Relaxed structures from a DFT study of a Si dangling bond (backed by three N) near the interface of Si3N4 on the polar faces of GaN

They can include metastable forms and reference structures, such as a clean host or a free molecule. Learned potentials proposed many of the starting structures, and made any amorphous part.

A periodic cell (Ga75H20N146Si50, charge +1), relaxed in r2SCAN:
291
Lattice="11.4786 0 0 -0.4415 11.4701 0 -0.2932 -0.2245 23.9293" pbc="T T T"
N 10.127 1.254 0.443
N 0.04 6.649 0.539
N 6.899 2.307 0.572
N 9.221 4.441 0.69
N 1.656 0.435 0.828
N 0.764 3.572 0.844
N 6.173 4.915 0.769
N 3.056 5.77 0.846
N 5.273 8.085 0.832
N 2.172 8.872 0.818
N 10.521 9.653 0.772
N 4.294 11.101 0.77
N 3.802 2.691 0.878
N 8.292 7.388 0.916
N 7.395 10.502 0.976
Ga 8.767 2.572 1.236
Ga 6.486 0.376 1.32
Ga 4.779 6.244 1.302
Ga 10.131 7.856 1.34
Ga 9.231 10.998 1.321
Ga 0.39 1.691 1.367
Ga 10.979 4.907 1.427
Ga 1.798 7.042 1.357
Ga 0.827 10.183 1.38
Ga 3.333 0.88 1.476
Ga 2.559 4.096 1.474
Ga 7.853 5.593 1.461
Ga 6.987 8.669 1.52
Ga 3.926 9.333 1.483
Ga 5.524 3.244 1.643
N 8.761 2.523 3.224
N 6.526 0.283 3.289
N 0.344 1.76 3.337
N 10.966 4.849 3.341
N 4.825 6.329 3.319
N 1.697 7.104 3.338
N 10.105 7.864 3.299
N 9.215 10.96 3.286
N 3.453 0.959 3.414
N 2.565 4.017 3.413
N 7.874 5.577 3.38
N 6.995 8.653 3.424
N 3.914 9.383 3.394
N 0.807 10.134 3.351
N 5.628 3.274 3.493
Ga 1.66 0.455 4.001
Ga 10.08 1.257 3.984
Ga 7.016 2.014 4.009
Ga 0.795 3.528 4.009
Ga 9.206 4.295 3.977
Ga 6.103 5.088 4.044
Ga 3.037 5.828 3.969
Ga -0.05 6.623 4.016
Ga 8.348 7.372 4.005
Ga 5.229 8.092 4.03
Ga 2.121 8.878 4.015
Ga 10.524 9.661 3.974
Ga 7.438 10.47 3.964
Ga 4.348 11.182 4.027
Ga 3.846 2.735 4.091
N 10.083 1.244 5.941
N 7.006 2 5.946
N 9.208 4.287 5.922
N 3.024 5.82 5.935
N 8.337 7.366 5.943
N 10.52 9.664 5.927
N 7.438 10.441 5.919
N 1.679 0.468 5.963
N 3.887 2.753 6.012
N 0.804 3.524 5.956
N 6.111 5.054 5.97
N -0.069 6.599 5.957
N 5.224 8.107 5.965
N 2.127 8.892 5.959
N 4.348 11.178 5.971
Ga 6.554 0.219 6.61
Ga 3.44 0.966 6.633
Ga 0.373 1.745 6.629
Ga 8.765 2.51 6.6
Ga 5.666 3.263 6.605
Ga 2.566 4.047 6.617
Ga 10.975 4.805 6.592
Ga 7.884 5.574 6.566
Ga 4.778 6.321 6.608
Ga 1.712 7.1 6.591
Ga 10.098 7.894 6.6
Ga 6.997 8.646 6.562
Ga 3.895 9.385 6.598
Ga 0.802 10.16 6.624
Ga 9.204 10.928 6.597
N 8.757 2.508 8.542
N 5.665 3.248 8.547
N 10.988 4.801 8.54
N 7.879 5.577 8.498
N 4.785 6.301 8.547
N 1.716 7.098 8.53
N 10.106 7.915 8.545
N 6.994 8.641 8.505
N 3.891 9.368 8.537
N 6.544 0.203 8.56
N 3.443 0.972 8.58
N 0.385 1.737 8.596
N 2.573 4.032 8.566
N 0.813 10.156 8.59
N 9.209 10.92 8.557
Ga 9.203 4.313 9.135
Ga -0.056 6.611 9.14
Ga 8.331 7.367 9.121
Ga 5.233 8.095 9.141
Ga 10.083 1.234 9.2
Ga 6.99 1.988 9.195
Ga 3.893 2.759 9.223
Ga 0.828 3.523 9.249
Ga 6.127 5.029 9.161
Ga 3.01 5.812 9.208
Ga 2.134 8.868 9.222
Ga 7.442 10.405 9.19
Ga 4.315 11.146 9.183
Ga 1.703 0.449 9.289
Ga 10.541 9.689 9.284
N 8.344 7.382 11.034
N 10.063 1.245 11.136
N 9.197 4.343 11.055
N 6.141 4.989 11.108
N -0.06 6.639 11.058
N 5.246 8.052 11.076
N 4.277 11.096 11.115
N 6.992 1.963 11.159
N 3.895 2.761 11.175
N 0.826 3.531 11.242
N 3.004 5.806 11.15
N 2.146 8.836 11.178
N 7.43 10.397 11.155
N 1.717 0.432 11.268
N 10.553 9.746 11.315
Ga 6.476 0.157 11.718
Ga 8.774 2.566 11.702
Ga 10.96 4.872 11.657
Ga 7.871 5.626 11.718
Ga 4.797 6.254 11.709
Ga 10.092 7.901 11.735
Ga 6.998 8.59 11.708
Ga 5.667 3.221 11.78
Ga 1.674 7.055 11.82
Ga 3.932 9.284 11.756
Ga 3.49 0.968 11.868
Ga 0.35 1.715 11.858
Ga 2.602 4.056 11.931
Ga 9.127 11.002 11.872
Ga 0.93 10.106 12.011
H 3.772 1.118 13.449
H 0.209 1.518 13.395
N 6.104 -0.019 13.549
N 8.947 2.942 13.554
N 10.795 5.193 13.589
N 8.083 5.769 13.633
N 5.013 6.093 13.604
N 10 7.814 13.633
N 6.985 8.275 13.596
N 1.403 7.12 13.744
N 4.061 8.672 13.747
N 2.953 4.263 13.808
N 9.028 -0.017 13.934
N 5.581 3.125 13.868
H -0.012 4.528 14.006
N 1.574 9.81 13.961
H 6.553 3.373 14.091
Si 9.15 4.564 14.085
Si 8.403 7.41 14.15
H 4.267 9.61 14.128
Si 5.497 7.599 14.198
Si -0.217 6.828 14.269
Si 4.56 4.638 14.361
H 0.446 2.653 14.459
Si 2.387 8.327 14.485
H 9.327 10.955 14.481
Si 5.597 1.314 14.574
Si 6.962 11.158 14.619
Si 8.835 1.703 14.713
N 0.552 3.39 15.162
N 7.255 1.357 15.282
Si 2.178 3.89 15.276
Si 0.9 10.591 15.254
N 1.526 0.798 15.523
N 10.674 10.634 15.678
N 9.202 4.317 15.752
N 4.658 0.44 15.909
N 10.094 1.823 15.917
N 3.372 2.724 15.861
N 5.696 7.628 15.91
N 8.471 7.839 15.86
N 6.593 10.153 15.928
N -0.387 6.768 16.021
N 4.716 4.817 16.095
Si 10.611 3.447 16.179
N 2.81 8.022 16.176
Si -0.102 0.793 16.286
Si 3.027 1.162 16.295
H 9.039 5.106 16.364
N 1.958 5.234 16.414
Si 7.041 8.566 16.442
Si 9.804 7.56 16.902
Si 4.381 7.905 16.91
N 1.294 10.014 16.896
Si 5.271 10.84 16.912
Si 4.547 3.326 16.988
H 6.423 2.035 17.062
Si 3.456 5.375 17.213
Si 0.503 5.733 17.158
Si -0.36 10.179 17.296
N 4.254 9.557 17.54
N 11.068 4.191 17.625
Si 2.514 9.149 17.597
N 5.706 2.343 17.728
H 6.801 6.011 17.872
N 10.31 8.893 17.939
N -0.139 0.298 18.008
N 2.623 1.338 17.955
N 9.39 6.414 18.101
N 4.076 6.676 18.117
N 6.862 0.093 18.169
N 3.516 3.986 18.216
N 7.092 8.738 18.158
H 2.066 0.6 18.36
H 8.767 2.115 18.616
N 0.606 6.723 18.598
Si 7.926 5.967 18.82
Si 7.38 10.333 18.874
Si 2.677 2.727 18.954
Si 5.934 1.243 19.139
N 9.639 2.183 19.138
Si 10.07 3.864 19.067
N 2.11 8.829 19.33
Si 10.367 0.661 19.418
N 8.358 4.409 19.383
Si 10.566 6.494 19.378
N 8.983 10.648 19.497
Si 10.115 9.277 19.638
Si 6.504 8.104 19.723
Si 4.287 6.246 19.843
Si 1.613 7.248 19.94
N 4.973 -0.064 19.955
N 1.276 3.011 19.962
N 10.925 4.962 20.091
N 3.762 2.333 20.21
N 5.436 4.881 20.236
N 2.569 5.836 20.282
N 7.498 6.844 20.273
N 9.902 7.756 20.324
N 4.9 7.897 20.286
N 6.634 9.74 20.313
N 6.396 2.429 20.377
N 2.143 0.297 20.51
Si 7.118 3.992 20.464
Si 1.122 4.639 20.614
N -0.027 9.87 20.595
Si 1.715 10.04 20.574
Si 3.768 0.739 20.797
Si 4.909 3.35 20.812
Si 4.773 9.708 20.792
N 10.996 0.92 21.142
Si 1.136 1.583 21.051
H -0.386 10.679 21.117
Si 8.698 7.371 21.474
H 0.171 8.224 21.518
N 0.71 7.358 21.563
N 3.129 9.817 21.669
Si 7.255 10.083 21.908
H 7.551 0.905 22.033
N 8.365 0.287 22.103
N 7.456 4.054 22.236
N 0.786 4.825 22.33
N 8.213 8.75 22.328
N 9.547 6.013 22.363
N 5.52 10.121 22.4
N 4.032 0.859 22.489
Si 9.81 1.256 22.483
N 1.694 2.292 22.543
N 10.176 3.019 22.531
N 4.673 3.425 22.518
Si -0.15 6.236 22.646
Si 9.049 4.375 22.839
Si 4.019 10.762 22.941
Si 3.417 2.322 23.076
Si 0.411 3.348 23.052
Si 6.177 3.585 23.341
H 5.017 7.964 23.744
H 1.93 8.64 23.724
H 10.155 9.41 23.68
H 7.951 7.296 23.832
H 6.989 10.149 23.912

A periodic cell (Ga75H20N146Si50, charge +1), relaxed in HSE06:
291
Lattice="11.4786 0 0 -0.4415 11.4701 0 -0.2932 -0.2245 23.9293" pbc="T T T"
N 10.127 1.255 0.442
N 0.037 6.65 0.533
N 6.899 2.312 0.576
N 9.221 4.443 0.686
N 1.657 0.437 0.847
N 0.764 3.573 0.84
N 6.173 4.913 0.768
N 5.274 8.087 0.84
N 2.171 8.875 0.824
N 10.52 9.655 0.78
N 4.297 11.1 0.764
N 3.804 2.694 0.875
N 3.055 5.772 0.865
N 8.293 7.392 0.918
N 7.394 10.503 0.972
Ga 8.767 2.576 1.233
Ga 6.486 0.374 1.32
Ga 4.78 6.246 1.306
Ga 10.131 7.857 1.344
Ga 9.229 10.998 1.322
Ga 0.39 1.695 1.367
Ga 10.98 4.908 1.421
Ga 1.794 7.044 1.358
Ga 0.826 10.184 1.388
Ga 3.337 0.883 1.474
Ga 2.558 4.094 1.474
Ga 7.853 5.595 1.457
Ga 6.989 8.671 1.524
Ga 3.926 9.335 1.486
Ga 5.524 3.249 1.641
N 8.76 2.524 3.223
N 6.526 0.284 3.288
N 0.342 1.762 3.337
N 10.966 4.851 3.336
N 4.826 6.33 3.323
N 1.695 7.106 3.34
N 10.105 7.864 3.302
N 9.213 10.961 3.288
N 3.456 0.961 3.413
N 2.565 4.016 3.413
N 7.874 5.578 3.377
N 6.996 8.654 3.427
N 3.914 9.385 3.396
N 0.806 10.135 3.357
N 5.629 3.275 3.492
Ga 1.661 0.458 3.998
Ga 10.079 1.258 3.983
Ga 7.016 2.015 4.008
Ga 0.794 3.53 4.008
Ga 9.206 4.297 3.974
Ga 6.105 5.087 4.044
Ga 3.036 5.828 3.966
Ga -0.05 6.623 4.017
Ga 8.347 7.372 4.007
Ga 5.229 8.094 4.032
Ga 2.121 8.879 4.017
Ga 10.523 9.662 3.976
Ga 7.437 10.471 3.966
Ga 4.348 11.184 4.029
Ga 3.846 2.735 4.09
N 10.082 1.244 5.941
N 7.006 2 5.945
N 9.208 4.287 5.92
N 3.024 5.82 5.934
N 8.337 7.366 5.944
N 10.519 9.664 5.929
N 7.437 10.441 5.921
N 1.679 0.469 5.961
N 3.887 2.753 6.011
N 0.803 3.525 5.956
N 6.111 5.054 5.971
N -0.07 6.599 5.958
N 5.224 8.107 5.967
N 2.127 8.891 5.961
N 4.348 11.178 5.972
Ga 6.553 0.219 6.611
Ga 3.44 0.966 6.632
Ga 0.373 1.745 6.627
Ga 8.764 2.511 6.599
Ga 5.666 3.263 6.604
Ga 2.566 4.047 6.615
Ga 10.974 4.805 6.592
Ga 7.884 5.574 6.567
Ga 4.777 6.321 6.607
Ga 1.712 7.099 6.591
Ga 10.097 7.893 6.601
Ga 6.997 8.646 6.564
Ga 3.895 9.385 6.599
Ga 0.801 10.161 6.622
Ga 9.203 10.928 6.599
N 8.756 2.508 8.541
N 5.664 3.247 8.546
N 10.987 4.801 8.54
N 7.879 5.576 8.499
N 4.784 6.3 8.547
N 1.715 7.097 8.531
N 10.105 7.913 8.546
N 6.993 8.64 8.507
N 3.891 9.367 8.538
N 6.544 0.203 8.561
N 3.444 0.97 8.579
N 0.384 1.737 8.594
N 2.572 4.031 8.564
N 0.812 10.155 8.588
N 9.207 10.919 8.558
Ga 9.203 4.312 9.135
Ga -0.057 6.611 9.14
Ga 8.33 7.366 9.122
Ga 5.232 8.094 9.142
Ga 10.083 1.234 9.197
Ga 6.989 1.988 9.195
Ga 3.893 2.758 9.22
Ga 0.828 3.524 9.245
Ga 6.126 5.029 9.161
Ga 3.01 5.811 9.208
Ga 2.132 8.867 9.22
Ga 7.441 10.405 9.192
Ga 4.316 11.145 9.184
Ga 1.702 0.448 9.285
Ga 10.54 9.688 9.283
N 8.341 7.38 11.036
N 10.062 1.244 11.134
N 9.198 4.341 11.055
N 6.141 4.986 11.109
N -0.062 6.637 11.059
N 5.245 8.048 11.078
N 4.279 11.091 11.116
N 6.991 1.963 11.158
N 3.894 2.76 11.173
N 0.827 3.532 11.237
N 3.003 5.807 11.151
N 2.145 8.835 11.177
N 7.428 10.395 11.159
N 1.716 0.429 11.261
N 10.551 9.744 11.315
Ga 6.476 0.158 11.721
Ga 8.773 2.565 11.701
Ga 10.959 4.87 11.656
Ga 7.871 5.624 11.718
Ga 4.797 6.251 11.711
Ga 10.089 7.898 11.736
Ga 6.997 8.587 11.71
Ga 0.352 1.715 11.848
Ga 5.665 3.219 11.778
Ga 1.671 7.055 11.82
Ga 3.93 9.28 11.753
Ga 3.489 0.964 11.864
Ga 2.603 4.055 11.929
Ga 9.126 11.002 11.867
Ga 0.929 10.106 12.007
H 3.748 1.111 13.448
H 0.216 1.518 13.392
N 6.109 0.003 13.555
N 8.948 2.941 13.554
N 10.798 5.189 13.59
N 8.086 5.763 13.632
N 5.016 6.083 13.607
N 9.994 7.806 13.633
N 6.981 8.265 13.598
N 1.396 7.126 13.744
N 4.057 8.664 13.746
N 2.95 4.265 13.81
N 9.027 -0.009 13.941
N 5.577 3.119 13.877
H -0.014 4.526 14.011
N 1.571 9.81 13.962
H 6.546 3.372 14.095
Si 9.156 4.562 14.081
H 4.266 9.598 14.129
Si 8.399 7.401 14.151
Si 5.494 7.591 14.197
Si -0.222 6.825 14.268
Si 4.553 4.632 14.367
H 0.455 2.651 14.472
Si 2.383 8.329 14.485
H 9.325 10.967 14.488
Si 5.61 1.328 14.588
Si 6.963 11.171 14.626
Si 8.842 1.708 14.718
N 0.557 3.391 15.169
N 7.263 1.363 15.294
Si 2.18 3.898 15.282
Si 0.905 10.593 15.257
N 1.532 0.798 15.53
N 9.207 4.314 15.748
N 10.681 10.641 15.678
N 4.664 0.455 15.911
N 10.105 1.826 15.916
N 3.373 2.732 15.862
N 5.693 7.63 15.909
N 8.467 7.836 15.86
N 6.591 10.158 15.927
N -0.394 6.764 16.02
N 4.706 4.819 16.099
Si 10.615 3.45 16.178
N 2.81 8.025 16.176
Si -0.093 0.796 16.287
Si 3.032 1.171 16.298
H 9.041 5.099 16.361
N 1.952 5.236 16.421
Si 7.038 8.569 16.436
Si 9.801 7.559 16.901
Si 4.381 7.91 16.909
N 1.293 10.015 16.895
Si 5.272 10.846 16.912
Si 4.54 3.329 16.994
H 6.41 2.029 17.065
Si 3.449 5.38 17.216
Si 0.492 5.734 17.159
Si -0.359 10.182 17.294
N 4.25 9.562 17.53
N 11.062 4.199 17.624
Si 2.514 9.148 17.591
N 5.696 2.34 17.729
H 6.8 6.02 17.879
N 10.308 8.894 17.933
N -0.136 0.299 18.007
N 2.624 1.348 17.954
N 9.392 6.414 18.103
N 4.073 6.681 18.116
N 6.851 0.097 18.17
N 3.517 3.994 18.223
N 7.088 8.744 18.154
H 2.068 0.61 18.359
H 8.77 2.124 18.631
N 0.602 6.727 18.594
Si 7.928 5.973 18.824
Si 7.375 10.338 18.868
Si 2.682 2.73 18.96
Si 5.921 1.249 19.139
N 9.649 2.191 19.137
Si 10.071 3.873 19.066
N 2.113 8.829 19.324
Si 10.372 0.666 19.417
N 8.36 4.416 19.389
Si 10.567 6.501 19.381
N 8.982 10.655 19.487
Si 10.111 9.283 19.627
Si 6.503 8.108 19.718
Si 4.286 6.25 19.837
Si 1.611 7.249 19.931
N 4.975 -0.063 19.956
N 1.284 3.02 19.965
N 10.93 4.969 20.091
N 3.768 2.328 20.211
N 5.436 4.883 20.242
N 2.568 5.843 20.278
N 7.496 6.848 20.273
N 9.896 7.766 20.321
N 4.901 7.904 20.278
N 6.634 9.744 20.308
N 6.396 2.436 20.372
N 2.142 0.301 20.502
Si 7.114 4.003 20.466
Si 1.125 4.649 20.612
N -0.025 9.875 20.579
Si 1.717 10.043 20.561
Si 3.767 0.732 20.8
Si 4.913 3.348 20.815
Si 4.776 9.714 20.785
Si 1.141 1.591 21.048
N 11.001 0.924 21.141
H -0.381 10.684 21.1
N 0.699 7.355 21.544
Si 8.693 7.375 21.47
H 0.155 8.216 21.489
N 3.133 9.831 21.655
Si 7.257 10.083 21.902
H 7.572 0.907 21.977
N 8.373 0.283 22.102
N 7.457 4.051 22.236
N 0.786 4.828 22.327
N 8.204 8.747 22.329
N 9.543 6.014 22.358
N 5.521 10.122 22.391
N 4.027 0.858 22.49
Si 9.816 1.255 22.486
N 1.697 2.297 22.541
N 10.178 3.019 22.533
N 4.68 3.418 22.52
Si -0.157 6.234 22.636
Si 9.05 4.375 22.836
Si 4.023 10.764 22.934
Si 0.411 3.35 23.048
Si 3.419 2.324 23.073
Si 6.183 3.579 23.345
H 1.927 8.647 23.733
H 10.157 9.411 23.691
H 7.956 7.306 23.835
H 5.019 7.966 23.754
H 6.983 10.147 23.911

A periodic cell (Ga75H20N146Si50, net moment 1 μB), relaxed in HSE06:
291
Lattice="11.4786 0 0 -0.4415 11.4701 0 -0.2932 -0.2245 23.9293" pbc="T T T"
H 7.245 10.303 0.023
N 10.161 1.232 0.445
N 0.03 6.63 0.539
N 9.185 4.406 0.682
N 6.994 1.967 0.814
N 3.837 2.712 0.839
N 0.763 3.567 0.834
N 6.131 4.989 0.756
N 2.166 8.858 0.837
N 10.538 9.637 0.791
N 4.304 11.088 0.776
N 1.686 0.433 0.86
N 3.052 5.777 0.884
N 8.307 7.36 0.928
N 5.266 8.079 0.892
N 7.418 10.404 1.01
Ga 8.739 2.501 1.252
Ga 9.231 10.973 1.32
Ga 6.529 0.272 1.449
Ga 0.403 1.682 1.361
Ga 5.689 3.174 1.404
Ga 10.952 4.876 1.414
Ga 4.751 6.265 1.409
Ga 1.779 7.031 1.368
Ga 10.135 7.841 1.351
Ga 0.84 10.183 1.395
Ga 3.376 0.9 1.456
Ga 2.582 4.083 1.467
Ga 7.847 5.565 1.452
Ga 3.918 9.337 1.492
Ga 6.999 8.615 1.56
N 0.354 1.743 3.339
N 8.797 2.506 3.27
N 10.967 4.833 3.336
N 10.106 7.847 3.314
N 9.219 10.939 3.3
N 6.533 0.196 3.402
N 3.476 0.947 3.406
N 5.653 3.262 3.367
N 2.569 4 3.409
N 7.875 5.55 3.375
N 4.815 6.318 3.383
N 1.69 7.09 3.354
N 3.91 9.364 3.412
N 0.814 10.123 3.367
N 7.002 8.613 3.463
Ga 1.682 0.452 3.986
Ga 10.091 1.238 3.993
Ga 7.012 1.997 3.955
Ga 3.901 2.734 4.028
Ga 0.801 3.51 3.998
Ga 9.211 4.269 3.98
Ga 6.102 5.031 4.017
Ga 3.024 5.807 3.978
Ga -0.053 6.601 4.017
Ga 8.351 7.334 4.016
Ga 2.122 8.862 4.023
Ga 10.529 9.647 3.978
Ga 7.455 10.427 4.008
Ga 5.229 8.083 4.057
Ga 4.344 11.157 4.057
N 7.007 1.987 5.929
N 9.214 4.275 5.932
N 3.022 5.805 5.946
N 10.527 9.646 5.938
N 1.687 0.457 5.96
N 10.092 1.223 5.957
N 3.902 2.742 5.978
N 0.808 3.511 5.954
N 6.115 5.032 5.96
N -0.067 6.582 5.964
N 8.342 7.343 5.958
N 5.226 8.095 5.992
N 2.13 8.874 5.971
N 7.454 10.413 5.96
N 4.343 11.158 6
Ga 6.56 0.209 6.598
Ga 3.446 0.964 6.621
Ga 0.379 1.731 6.622
Ga 8.762 2.492 6.584
Ga 5.673 3.243 6.59
Ga 2.577 4.024 6.598
Ga 10.978 4.788 6.591
Ga 7.883 5.552 6.564
Ga 4.783 6.298 6.598
Ga 1.712 7.084 6.593
Ga 10.102 7.877 6.602
Ga 7.003 8.624 6.577
Ga 3.894 9.37 6.613
Ga 0.808 10.15 6.619
Ga 9.215 10.911 6.611
N 8.758 2.496 8.538
N 5.667 3.236 8.542
N 10.991 4.79 8.543
N 7.88 5.564 8.501
N 4.788 6.287 8.546
N 1.717 7.086 8.536
N 6.996 8.626 8.522
N 6.548 0.194 8.561
N 3.446 0.965 8.577
N 0.389 1.727 8.595
N 2.577 4.018 8.557
N 10.108 7.902 8.552
N 3.892 9.355 8.553
N 0.816 10.146 8.591
N 9.214 10.908 8.572
Ga 9.205 4.299 9.128
Ga -0.054 6.599 9.139
Ga 8.334 7.353 9.122
Ga 5.234 8.08 9.141
Ga 10.086 1.227 9.193
Ga 6.993 1.978 9.187
Ga 3.897 2.749 9.215
Ga 0.834 3.514 9.239
Ga 6.128 5.016 9.157
Ga 3.013 5.799 9.2
Ga 2.133 8.857 9.221
Ga 7.442 10.396 9.189
Ga 4.319 11.139 9.177
Ga 1.706 0.441 9.28
Ga 10.545 9.677 9.284
N 8.344 7.374 11.037
N 10.063 1.241 11.134
N 9.199 4.338 11.053
N 6.142 4.981 11.109
N 3.006 5.801 11.146
N -0.06 6.632 11.059
N 5.246 8.042 11.079
N 4.281 11.088 11.114
N 6.993 1.96 11.156
N 3.896 2.755 11.17
N 0.83 3.527 11.235
N 2.145 8.83 11.179
N 7.429 10.392 11.16
N 1.717 0.424 11.26
N 10.553 9.739 11.318
Ga 6.477 0.155 11.718
Ga 8.774 2.562 11.697
Ga 10.961 4.865 11.652
Ga 7.872 5.619 11.716
Ga 4.799 6.247 11.708
Ga 10.09 7.893 11.733
Ga 6.998 8.582 11.706
Ga 3.931 9.277 11.748
Ga 0.354 1.711 11.844
Ga 5.666 3.214 11.774
Ga 1.674 7.05 11.817
Ga 3.49 0.959 11.859
Ga 2.606 4.051 11.923
Ga 9.128 10.999 11.862
Ga 0.929 10.102 12.006
H 3.742 1.11 13.443
H 0.213 1.519 13.388
N 8.948 2.946 13.55
N 6.109 0.009 13.553
N 10.798 5.193 13.587
N 8.086 5.767 13.632
N 5.017 6.088 13.604
N 9.993 7.808 13.631
N 6.981 8.268 13.596
N 1.397 7.126 13.741
N 4.057 8.668 13.743
N 2.95 4.273 13.802
N 9.027 -0.004 13.94
N 5.577 3.123 13.874
H -0.014 4.53 14.008
N 1.566 9.809 13.961
H 6.546 3.377 14.091
Si 9.157 4.566 14.078
H 4.264 9.601 14.127
Si 8.399 7.407 14.151
Si 5.494 7.597 14.195
Si -0.221 6.83 14.265
Si 4.553 4.638 14.362
H 0.459 2.653 14.464
Si 2.382 8.332 14.483
H 9.324 10.971 14.488
Si 5.611 1.333 14.587
Si 6.962 11.178 14.624
Si 8.843 1.713 14.714
N 0.559 3.396 15.159
N 7.264 1.371 15.289
Si 2.18 3.908 15.274
Si 0.9 10.592 15.256
N 1.527 0.799 15.511
N 9.21 4.319 15.744
N 10.677 10.643 15.678
N 3.369 2.738 15.85
N 4.662 0.463 15.904
N 10.108 1.833 15.907
N 5.692 7.642 15.906
N 8.467 7.849 15.858
N 6.59 10.17 15.927
N -0.391 6.779 16.014
N 4.702 4.827 16.092
Si 10.619 3.456 16.172
N 2.806 8.035 16.173
Si -0.093 0.8 16.282
Si 3.026 1.176 16.281
H 9.048 5.105 16.357
N 1.951 5.249 16.409
Si 7.036 8.582 16.438
Si 9.805 7.576 16.898
Si 4.378 7.923 16.903
N 1.29 10.021 16.895
Si 5.274 10.862 16.918
Si 4.534 3.336 16.985
H 6.414 2.044 17.066
Si 3.446 5.39 17.209
Si 0.492 5.746 17.155
Si -0.362 10.193 17.298
N 4.246 9.573 17.522
N 11.07 4.209 17.613
Si 2.513 9.159 17.598
N 5.687 2.348 17.718
H 6.81 6.046 17.845
N 2.591 1.354 17.925
N 10.303 8.909 17.936
N -0.141 0.309 18.003
N 9.402 6.426 18.091
N 4.066 6.694 18.107
N 6.843 0.115 18.174
N 3.505 3.999 18.209
N 7.082 8.764 18.152
H 2.043 0.614 18.336
N 0.603 6.743 18.587
H 8.744 2.139 18.674
Si 7.931 5.989 18.798
Si 2.68 2.724 18.941
Si 7.367 10.357 18.877
Si 10.064 3.886 19.049
N 9.654 2.205 19.119
Si 5.898 1.272 19.152
N 8.358 4.423 19.337
N 2.112 8.842 19.332
Si 10.368 0.68 19.419
Si 10.569 6.509 19.376
N 8.978 10.669 19.495
Si 10.108 9.293 19.635
Si 6.504 8.121 19.718
Si 4.276 6.277 19.832
Si 1.603 7.262 19.936
N 4.98 -0.075 19.954
N 1.311 3.027 19.971
N 3.828 2.281 20.114
N 10.934 4.973 20.076
N 5.428 4.907 20.204
N 7.5 6.856 20.247
N 2.564 5.859 20.271
N 9.897 7.77 20.317
N 4.898 7.923 20.273
N 6.642 9.749 20.316
N 6.401 2.476 20.361
Si 7.118 4.037 20.438
N 2.142 0.315 20.503
Si 1.129 4.655 20.613
N -0.024 9.886 20.582
Si 1.721 10.059 20.573
Si 3.776 0.722 20.8
Si 4.899 3.356 20.761
Si 4.786 9.735 20.801
N 10.993 0.931 21.136
Si 1.134 1.597 21.052
H -0.382 10.698 21.098
N 0.696 7.358 21.547
Si 8.692 7.368 21.469
H 0.149 8.217 21.497
N 3.143 9.883 21.666
Si 7.265 10.088 21.914
N 8.374 0.274 22.152
N 7.373 4.289 22.171
N 0.775 4.825 22.322
N 8.202 8.738 22.321
N 4.515 3.616 22.416
N 9.547 6.022 22.36
N 5.534 10.144 22.399
H 7.572 0.817 22.488
N 4.073 0.93 22.475
Si 9.811 1.252 22.505
N 1.674 2.295 22.539
N 10.127 3.027 22.525
Si -0.167 6.231 22.643
Si 8.976 4.391 22.837
Si 5.781 4.729 22.923
Si 3.422 2.394 23.048
Si 0.381 3.348 23.042
Si 4.055 10.822 22.956
H 1.927 8.635 23.747
H 10.175 9.397 23.702
H 7.962 7.291 23.848
H 5.015 7.904 23.803
